Relaxed structures: Ti6AuAs2

One point defect at a time was put into Ti6AuAs2: Ti vacancy (11-fold site); Ti vacancy (6-fold site); As vacancy. The perfect cell has 27 atoms. Its lattice was held, and the atoms relaxed.

Ti6AuAs2 (P31m), relaxed in r2SCAN:
{"group": "P31m", "cell": {"a": 7.027, "c": 3.483}, "sites": [["As", "2b", "1/3", "2/3", 0.4999], ["Au", "1a", 0, 0, 0.9996], ["Ti", "3c", 0, 0.4141, 0.0003], ["Ti", "3c", 0, 0.7321, 0.4999]]}

Ti6AuAs2 (P31m), relaxed in PBEsol:
{"group": "P31m", "cell": {"a": 6.991, "c": 3.431}, "sites": [["As", "2b", "1/3", "2/3", 0.5001], ["Au", "1a", 0, 0, 0.0003], ["Ti", "3c", 0, 0.2694, 0.5], ["Ti", "3c", 0, 0.5866, 0.9998]]}

A neutral Ti vacancy (6-fold site) in Ti6AuAs2 (P31m), 27-atom cell, relaxed in r2SCAN:
26
Lattice="-7.0271 0 -3.4831 3.5135 6.0856 -3.4831 3.5135 -6.0856 -3.4831" pbc="T T T"
Ti -1.836 0 -8.593
Ti -1.386 -2.512 -6.997
Au 0.192 0 -7.027
Ti 3.027 0 -6.972
Ti -1.386 2.512 -6.997
Ti -2.582 -4.614 -5.543
Ti -2.582 4.614 -5.543
Ti -1.793 0 -5.349
As 0.015 -4.033 -5.204
As -3.397 -2.075 -5.202
As 3.509 -2.031 -5.195
As 3.509 2.031 -5.195
As -3.397 2.075 -5.202
As 0.015 4.033 -5.204
Ti 0.928 -1.561 -5.093
Ti 0.928 1.561 -5.093
Ti -1.402 -2.549 -3.484
Ti -3.889 0 -3.451
Ti -1.402 2.549 -3.484
Ti 2.882 0 -3.421
Ti 2.036 -3.49 -3.337
Au -0.263 0 -3.289
Ti 2.036 3.49 -3.337
Ti 1.014 -1.53 -1.572
Ti 1.014 1.53 -1.572
Au -0.923 0 -0.552

A neutral Ti vacancy (6-fold site) in Ti6AuAs2 (P31m), 27-atom cell, relaxed in PBEsol:
26
Lattice="-6.9911 0 -3.4309 3.4956 6.0545 -3.4309 3.4956 -6.0545 -3.4309" pbc="T T T"
Ti -1.821 0 -8.496
Ti -1.376 -2.496 -6.882
Au 0.171 0 -6.92
Ti 2.983 0 -6.854
Ti -1.376 2.496 -6.882
Ti -2.562 -4.582 -5.453
Ti -2.562 4.582 -5.453
Ti -1.797 0 -5.256
As 0.016 -4.016 -5.112
As -3.382 -2.061 -5.115
As 3.507 -2.022 -5.112
As 3.507 2.022 -5.112
As -3.382 2.061 -5.115
As 0.016 4.016 -5.112
Ti 0.941 -1.572 -5.033
Ti 0.941 1.572 -5.033
Ti -1.389 -2.518 -3.4
Ti -3.87 0 -3.391
Ti 2.875 0 -3.371
Ti -1.389 2.518 -3.4
Ti 2.029 -3.467 -3.299
Au -0.203 0 -3.273
Ti 2.029 3.467 -3.299
Ti 1.012 -1.513 -1.524
Ti 1.012 1.513 -1.524
Au -1.038 0 -0.659

A neutral As vacancy in Ti6AuAs2 (P31m), 27-atom cell, relaxed in r2SCAN:
{"group": "R3", "cell": {"a": 12.171, "c": 10.449}, "sites": [["As", "3a", 0, 0, 0.496], ["As", "3a", 0, 0, 0.8391], ["As", "9b", 0.0037, 0.3356, 0.8328], ["Au", "9b", 0.0025, 0.6633, 0.6669], ["Ti", "9b", 0.0592, 0.1971, 0.6652], ["Ti", "9b", 0.0597, 0.2013, 0.3441], ["Ti", "9b", 0.0605, 0.203, 0.9901], ["Ti", "9b", 0.1781, 0.7562, 0.17], ["Ti", "9b", 0.1784, 0.7559, 0.4979], ["Ti", "9b", 0.1927, 0.7465, 0.8324]]}

A neutral As vacancy in Ti6AuAs2 (P31m), 27-atom cell, relaxed in PBEsol:
{"group": "R3", "cell": {"a": 12.109, "c": 10.293}, "sites": [["As", "3a", 0, 0, 0.1632], ["As", "3a", 0, 0, 0.5055], ["As", "9b", 0.0044, 0.3363, 0.4995], ["Au", "9b", 0.0026, 0.6634, 0.3335], ["Ti", "9b", 0.0598, 0.1976, 0.332], ["Ti", "9b", 0.0602, 0.2011, 0.0109], ["Ti", "9b", 0.0612, 0.203, 0.6566], ["Ti", "9b", 0.179, 0.7565, 0.8366], ["Ti", "9b", 0.1797, 0.7568, 0.1644], ["Ti", "9b", 0.1954, 0.7455, 0.4992]]}
